Relaxed crystal structures

Au2Hf2O5 (P4/mbm), relaxed in r2SCAN:
{"group": "P4/mbm", "cell": {"a": 6.134, "c": 6.513}, "sites": [["Au", "4g", 0.1622, 0.6622, 0], ["Hf", "4h", 0.3285, 0.8285, 0.5], ["O", "2b", 0, 0, 0.5], ["O", "8k", 0.1406, 0.6406, 0.3135]]}

Au2Hf2O5 (C2/m), relaxed in r2SCAN:
{"group": "C2/m", "cell": {"a": 12.932, "b": 3.262, "c": 6.416, "beta": 82.46}, "sites": [["Hf", "4i", 0.134, 0, 0.1044], ["O", "2a", 0, 0, 0], ["O", "4i", 0.3068, 0, 0.1046], ["O", "4i", 0.3865, 0, 0.7015], ["Au", "4i", 0.3462, 0, 0.4049]]}

Au2Hf2O5 (P21/c), relaxed in r2SCAN:
{"group": "P2_1/c", "cell": {"a": 34.261, "b": 5.147, "c": 5.305, "beta": 91.86}, "sites": [["O", "4e", 0.0101, 0.3303, 0.338], ["Hf", "4e", 0.0408, 0.0417, 0.1721], ["O", "4e", 0.0662, 0.7569, 0.4198], ["O", "4e", 0.0815, 0.2427, 0.4503], ["Hf", "4e", 0.1069, 0.958, 0.6983], ["O", "4e", 0.1374, 0.6679, 0.5335], ["O", "4e", 0.1579, 0.3306, 0.2084], ["Hf", "4e", 0.1885, 0.043, 0.0423], ["O", "4e", 0.2126, 0.7546, 0.2877], ["O", "4e", 0.2299, 0.2394, 0.3217], ["Hf", "4e", 0.2546, 0.9528, 0.5752], ["O", "4e", 0.2828, 0.677, 0.3962], ["O", "4e", 0.313, 0.1707, 0.5088], ["Au", "4e", 0.3348, 0.0109, 0.1952], ["O", "4e", 0.3611, 0.7075, 0.4103], ["Au", "4e", 0.4026, 0.9546, 0.633], ["Au", "4e", 0.4512, 0.3212, 0.8095], ["Au", "4e", 0.4719, 0.8086, -0.0572]]}

Au2Hf2O5 (C2), relaxed in r2SCAN:
{"group": "C2", "cell": {"a": 58.876, "b": 5.16, "c": 6.632, "beta": 93.24}, "sites": [["Hf", "4c", 0.126, 0.04, 0.2832], ["Hf", "4c", 0.137, 0.9725, 0.7845], ["Hf", "4c", 0.1583, 0.4635, 0.5439], ["Hf", "4c", 0.169, 0.5451, 0.0718], ["Hf", "4c", 0.1945, 0.0467, 0.8221], ["Hf", "4c", 0.2031, 0.9625, 0.3474], ["Hf", "4c", 0.2282, 0.4627, 0.1005], ["Hf", "4c", 0.2378, 0.5465, 0.623], ["O", "4c", 0.1334, 0.7632, 0.5095], ["O", "4c", 0.1293, 0.2397, 0.5637], ["O", "4c", 0.1152, 0.135, 0.9764], ["O", "4c", 0.1421, 0.7963, 0.0811], ["O", "4c", 0.1673, 0.741, 0.7802], ["O", "4c", 0.162, 0.2512, 0.8442], ["O", "4c", 0.1501, 0.3102, 0.2493], ["O", "4c", 0.1783, 0.6829, 0.3592], ["O", "4c", 0.2009, 0.7601, 0.0523], ["O", "4c", 0.1966, 0.2483, 0.1185], ["O", "4c", 0.1839, 0.1794, 0.5323], ["O", "4c", 0.2136, 0.8294, 0.6393], ["O", "4c", 0.235, 0.7487, 0.3279], ["O", "4c", 0.2307, 0.2605, 0.3961], ["O", "4c", 0.2183, 0.331, 0.8066], ["O", "4c", 0.2478, 0.6783, 0.9168], ["O", "4c", 0.0676, 0.6558, 0.7956], ["O", "4c", 0.0894, 0.0727, 0.318], ["O", "4c", 0.0317, 0.5619, 0.2669], ["O", "4c", 0.0214, 0.0386, 0.7596], ["Au", "4c", 0.0925, 0.3966, 0.8818], ["Au", "4c", 0.0749, 0.8605, 0.0696], ["Au", "4c", 0.078, 0.8617, 0.5548], ["Au", "4c", 0.0622, 0.347, 0.2918], ["Au", "4c", 0.0442, 0.3466, 0.7676], ["Au", "4c", 0.0255, 0.8042, 0.0164], ["Au", "4c", 0.0258, 0.8034, 0.5099], ["Au", "4c", 0.0065, 0.285, 0.2544]]}

Au2Hf2O5 (P2/m), relaxed in r2SCAN:
{"group": "P2/m", "cell": {"a": 46.429, "b": 3.183, "c": 6.872, "beta": 90.05}, "sites": [["Hf", "2m", 0.2588, 0, 0.7516], ["Hf", "2n", 0.2588, 0.5, 0.252], ["Hf", "2m", 0.1849, 0, 0.2511], ["Hf", "2n", 0.1849, 0.5, 0.7512], ["Hf", "2m", 0.1109, 0, 0.7506], ["Hf", "2n", 0.1109, 0.5, 0.2507], ["Hf", "2m", 0.037, 0, 0.2502], ["Hf", "2n", 0.037, 0.5, 0.7502], ["O", "2m", 0.2595, 0, 1.0574], ["O", "2m", 0.2587, 0, 0.4464], ["O", "2n", 0.2868, 0.5, 0.7496], ["O", "2n", 0.2297, 0.5, 0.7526], ["O", "2m", 0.1849, 0, 0.5553], ["O", "2m", 0.1848, 0, 0.9469], ["O", "2n", 0.2139, 0.5, 0.2506], ["O", "2n", 0.156, 0.5, 0.2511], ["O", "2m", 0.111, 0, 0.0551], ["O", "2m", 0.1109, 0, 0.4461], ["O", "2n", 0.1398, 0.5, 0.7506], ["O", "2n", 0.082, 0.5, 0.7505], ["O", "2m", 0.037, 0, 0.5546], ["O", "2m", 0.037, 0, 0.9458], ["O", "2n", 0.0659, 0.5, 0.2503], ["O", "2n", 0.0081, 0.5, 0.25], ["O", "2n", 0.3043, 0.5, 0.2589], ["O", "2n", 0.3578, 0.5, 0.322], ["O", "2n", 0.3715, 0.5, 0.8448], ["O", "2n", 0.4145, 0.5, 0.6168], ["Au", "2m", 0.3311, 0, 0.2857], ["Au", "2n", 0.3294, 0.5, 0.7906], ["Au", "2m", 0.3928, 0, 0.7255], ["Au", "2n", 0.4015, 0.5, 0.2303], ["Au", "2n", 0.4659, 0.5, 0.7467], ["Au", "2m", 0.4392, 0, 0.024], ["Au", "2n", 0.4585, 0.5, 0.3314], ["Au", "1d", 0.5, 0, 0], ["Au", "1g", 0.5, 0, 0.5]]}

AuHfO3 (Pmmm), relaxed in r2SCAN:
{"group": "Pmmm", "cell": {"a": 6.864, "b": 3.185, "c": 6.661}, "sites": [["Hf", "1a", 0, 0, 0], ["Hf", "1f", 0.5, 0.5, 0], ["O", "2i", 0.3071, 0, 0], ["O", "2r", 0, 0.5, 0.1981], ["O", "2t", 0.5, 0.5, 0.3138], ["Au", "1g", 0, 0.5, 0.5], ["Au", "1d", 0.5, 0, 0.5]]}

Au2Hf2O5 (C2/m), relaxed in r2SCAN:
{"group": "C2/m", "cell": {"a": 92.751, "b": 3.187, "c": 6.861, "beta": 86.84}, "sites": [["Hf", "4i", 0.1299, 0, 0.6534], ["Hf", "4i", 0.6295, 0, 0.1539], ["Hf", "4i", 0.0925, 0, 0.1812], ["Hf", "4i", 0.5928, 0, 0.6811], ["Hf", "4i", 0.0557, 0, 0.7086], ["Hf", "4i", 0.5555, 0, 0.2087], ["Hf", "4i", 0.0185, 0, 0.2363], ["Hf", "4i", 0.5186, 0, 0.7362], ["O", "4i", 0.13, 0, 0.9591], ["O", "4i", 0.1296, 0, 0.3483], ["O", "4i", 0.644, 0, 0.6411], ["O", "4i", 0.6153, 0, 0.6653], ["O", "4i", 0.0927, 0, 0.4854], ["O", "4i", 0.0926, 0, 0.8769], ["O", "4i", 0.6071, 0, 0.1697], ["O", "4i", 0.5781, 0, 0.1921], ["O", "4i", 0.0556, 0, 0.0132], ["O", "4i", 0.0556, 0, 0.4041], ["O", "4i", 0.5701, 0, 0.6977], ["O", "4i", 0.5411, 0, 0.7194], ["O", "4i", 0.0185, 0, 0.5407], ["O", "4i", 0.0185, 0, 0.9317], ["O", "4i", 0.533, 0, 0.2254], ["O", "4i", 0.504, 0, 0.247], ["O", "4i", 0.6523, 0, 0.142], ["O", "4i", 0.6791, 0, 0.1846], ["O", "4i", 0.6866, 0, 0.7016], ["O", "4i", 0.7083, 0, 0.4598], ["Au", "4i", 0.1657, 0, 0.1585], ["Au", "4i", 0.6654, 0, 0.6648], ["Au", "4i", 0.1975, 0, 0.5755], ["Au", "4i", 0.7004, 0, 0.0598], ["Au", "4i", 0.2211, 0, 0.8794], ["Au", "4i", 0.7275, 0, 0.2153], ["Au", "4i", 0.2371, 0, 0.5233], ["Au", "4i", 0.7461, 0, 0.8389]]}

Au2Hf2O5 (Pmn21), relaxed in r2SCAN:
{"group": "Pmn2_1", "cell": {"a": 3.183, "b": 65.68, "c": 4.843}, "sites": [["Hf", "2a", 0, 0.9815, 0], ["Hf", "2a", 0, 0.0556, 0], ["Hf", "2a", 0, 0.9074, -0.0001], ["Hf", "2a", 0, 0.1297, 0], ["Hf", "2a", 0, 0.8333, -0.0004], ["Hf", "2a", 0, 0.2038, -0.0009], ["Hf", "2a", 0, 0.759, -0.0037], ["Hf", "2a", 0, 0.278, -0.0132], ["O", "2a", 0, 0.033, 0.6961], ["O", "2a", 0, 0.0041, 0.3039], ["O", "2a", 0, 0.93, 0.3038], ["O", "2a", 0, 0.9589, 0.6961], ["O", "2a", 0, 0.107, 0.6963], ["O", "2a", 0, 0.0781, 0.3039], ["O", "2a", 0, 0.8559, 0.3038], ["O", "2a", 0, 0.8848, 0.6961], ["O", "2a", 0, 0.1811, 0.6971], ["O", "2a", 0, 0.1522, 0.3041], ["O", "2a", 0, 0.7819, 0.3047], ["O", "2a", 0, 0.8107, 0.6972], ["O", "2a", 0, 0.2549, 0.7038], ["O", "2a", 0, 0.2264, 0.3041], ["O", "2a", 0, 0.7074, 0.3336], ["O", "2a", 0, 0.736, 0.7145], ["O", "2a", 0, 0.3025, 0.2993], ["O", "2a", 0, 0.336, 0.5298], ["O", "2a", 0, 0.3733, 1.175], ["O", "2a", 0, 0.3972, -0.4218], ["Au", "2a", 0, 0.6816, 0.9255], ["Au", "2a", 0, 0.3538, 0.8596], ["Au", "2a", 0, 0.6142, 0.8665], ["Au", "2a", 0.5, 0.43, 0.1293], ["Au", "2a", 0.5, 0.5699, 0.1313], ["Au", "2a", 0.5, 0.5349, 0.7635], ["Au", "2a", 0.5, 0.4645, 0.7622], ["Au", "2a", 0.5, 0.5004, 0.3929]]}

Au2Hf2O5 (C2/m), relaxed in r2SCAN:
{"group": "C2/m", "cell": {"a": 69.791, "b": 3.194, "c": 6.849, "beta": 91.24}, "sites": [["Hf", "4i", 0.0244, 0, 0.2553], ["Hf", "4i", 0.5248, 0, 0.7554], ["Hf", "4i", 0.0739, 0, 0.7662], ["Hf", "4i", 0.5735, 0, 0.266], ["Hf", "4i", 0.1226, 0, 0.277], ["Hf", "4i", 0.6232, 0, 0.7768], ["O", "4i", 0.0246, 0, 0.5601], ["O", "4i", 0.0247, 0, 0.9507], ["O", "4i", 0.5052, 0, 0.2511], ["O", "4i", 0.5436, 0, 0.2598], ["O", "4i", 0.0736, 0, 0.0706], ["O", "4i", 0.0737, 0, 0.4617], ["O", "4i", 0.5547, 0, 0.7618], ["O", "4i", 0.5932, 0, 0.7713], ["O", "4i", 0.1229, 0, 0.5826], ["O", "4i", 0.1235, 0, 0.9713], ["O", "4i", 0.6033, 0, 0.2714], ["O", "4i", 0.6412, 0, 0.2836], ["O", "4i", 0.6535, 0, 0.7765], ["O", "4i", 0.689, 0, 0.7172], ["O", "4i", 0.697, 0, 0.2071], ["Au", "4i", 0.6694, 0, 0.2514], ["Au", "4i", 0.1714, 0, 0.7485], ["Au", "4i", 0.2115, 0, 0.3497], ["Au", "4i", 0.7207, 0, 0.6758], ["Au", "4i", 0.2324, 0, -0.0054], ["Au", "4i", 0.7448, 0, 0.3329]]}

Au2Hf2O5 (P21/c), relaxed in r2SCAN+rVV10:
{"group": "P2_1/c", "cell": {"a": 34.174, "b": 5.127, "c": 5.134, "beta": 94.24}, "sites": [["O", "4e", 0.012, 0.3572, 0.3158], ["Hf", "4e", 0.041, 0.039, 0.1855], ["O", "4e", 0.0667, 0.759, 0.4484], ["O", "4e", 0.0822, 0.2409, 0.47], ["Hf", "4e", 0.1079, 0.9609, 0.733], ["O", "4e", 0.1368, 0.6426, 0.6027], ["O", "4e", 0.1609, 0.357, 0.2346], ["Hf", "4e", 0.1899, 0.0393, 0.104], ["O", "4e", 0.2151, 0.7576, 0.3647], ["O", "4e", 0.2312, 0.2385, 0.3902], ["Hf", "4e", 0.2572, 0.9609, 0.6561], ["O", "4e", 0.2837, 0.6522, 0.5128], ["O", "4e", 0.3141, 0.1596, 0.5811], ["Au", "4e", 0.3371, 0.0032, 0.2629], ["O", "4e", 0.3632, 0.6862, 0.4681], ["Au", "4e", 0.3996, 1.0469, 0.6714], ["Au", "4e", 0.4392, 0.5024, 0.7059], ["Au", "4e", 0.4796, 0.9853, -0.2638]]}

Au2Hf2O5 (P21/c), relaxed in r2SCAN:
{"group": "P2_1/c", "cell": {"a": 33.281, "b": 5.12, "c": 5.404, "beta": 91.05}, "sites": [["Au", "4e", 0.0188, 0.1514, 0.1947], ["Au", "4e", 0.0569, 0.6649, 0.0685], ["Au", "4e", 0.0932, 0.2036, 0.9257], ["Au", "4e", 0.16, 0.5912, 0.8638], ["Hf", "4e", 0.231, 0.0436, 0.8997], ["Hf", "4e", 0.3138, 0.5403, 0.073], ["Hf", "4e", 0.3824, 0.0418, 0.0722], ["Hf", "4e", 0.4659, 0.5419, 0.2512], ["O", "4e", 0.1248, 0.6464, 0.5503], ["O", "4e", 0.1927, 0.1761, 0.1976], ["O", "4e", 0.2071, 0.6769, 0.0833], ["O", "4e", 0.265, 0.2048, 0.6046], ["O", "4e", 0.2805, 0.6968, 0.3736], ["O", "4e", 0.3409, 0.2455, 0.3432], ["O", "4e", 0.3555, 0.7457, 0.8026], ["O", "4e", 0.4148, 0.1842, 0.7604], ["O", "4e", 0.4335, 0.6848, 0.5619], ["O", "4e", 0.4923, 0.2447, 0.5176]]}
